Relaxed crystal structures

BaCaMn2O6 (P-62c), relaxed in r2SCAN+U:
{"group": "P-62c", "cell": {"a": 5.521, "c": 9.039}, "sites": [["Ba", "2a", 0, 0, 0], ["Ca", "2c", "1/3", "2/3", 0.25], ["Mn", "4f", "1/3", "2/3", 0.6115], ["O", "6g", 0.5129, 0, 0], ["O", "6h", 0.7913, 0.6307, 0.25]]}

BaCaMn2O6 (C2221), relaxed in r2SCAN+U:
{"group": "C222_1", "cell": {"a": 5.554, "b": 9.546, "c": 9.024}, "sites": [["Ba", "4a", 0.0311, 0, 0], ["Ca", "4b", 0, 0.6494, 0.25], ["Mn", "8c", 0.0301, 0.3318, 0.1117], ["O", "4a", 0.555, 0, 0], ["O", "4b", 0, 0.1828, 0.25], ["O", "8c", 0.1838, 0.2552, 0.5313], ["O", "8c", 0.217, 0.408, 0.2678]]}

BaCaMn2O6 (P31c), relaxed in r2SCAN+U:
{"group": "P31c", "cell": {"a": 5.5, "c": 9.222}, "sites": [["Ba", "2b", "1/3", "2/3", 0], ["Ca", "2a", 0, 0, 0.1946], ["Mn", "2b", "1/3", "2/3", 0.3687], ["Mn", "2b", "1/3", "2/3", 0.6462], ["O", "6c", 0.0047, 0.4373, 0.2567], ["O", "6c", 0.1638, 0.7938, 0.5115]]}

BaMnTeO6 (Imma), relaxed in r2SCAN+U:
{"group": "Imma", "cell": {"a": 7.162, "b": 6.834, "c": 9.878}, "sites": [["Ba", "4e", 0, 0.25, 0.6645], ["Mn", "4a", 0, 0, 0], ["Te", "4c", 0.25, 0.25, 0.25], ["O", "4e", 0, 0.25, 0.9371], ["O", "4e", 0, 0.25, 0.3337], ["O", "16j", 0.1921, 0.0401, 0.1306]]}

NaBaMn2O6 (P63/mmc), relaxed in r2SCAN+U:
{"group": "P6_3/mmc", "cell": {"a": 5.572, "c": 8.971}, "sites": [["Ba", "2a", 0, 0, 0], ["Na", "2c", "1/3", "2/3", 0.25], ["Mn", "4f", "1/3", "2/3", 0.6073], ["O", "6g", 0.5, 0, 0], ["O", "6h", 0.8116, 0.6232, 0.25]]}

BaMnIrO6 (Ima2), relaxed in r2SCAN+U:
{"group": "Ima2", "cell": {"a": 6.957, "b": 9.773, "c": 7.136}, "sites": [["Ba", "4b", 0.25, 0.1459, 0], ["Mn", "4a", 0, 0, 0.418], ["Ir", "4b", 0.25, 0.7472, 0.1686], ["O", "4b", 0.25, 0.0744, 0.4034], ["O", "4b", 0.25, 0.6664, 0.418], ["O", "8c", 0.0475, 0.6283, 0.1056], ["O", "8c", 0.0531, 0.6256, 0.725]]}

BaCaMn2O6 (C2221), relaxed in PBEsol:
{"group": "C222_1", "cell": {"a": 5.5, "b": 9.439, "c": 8.923}, "sites": [["Ba", "4a", 0.03, 0, 0], ["Ca", "4b", 0, 0.6495, 0.25], ["Mn", "8c", 0.0302, 0.332, 0.1118], ["O", "4a", 0.5526, 0, 0], ["O", "4b", 0, 0.1816, 0.25], ["O", "8c", 0.1877, 0.2547, 0.5293], ["O", "8c", 0.2193, 0.4094, 0.2672]]}
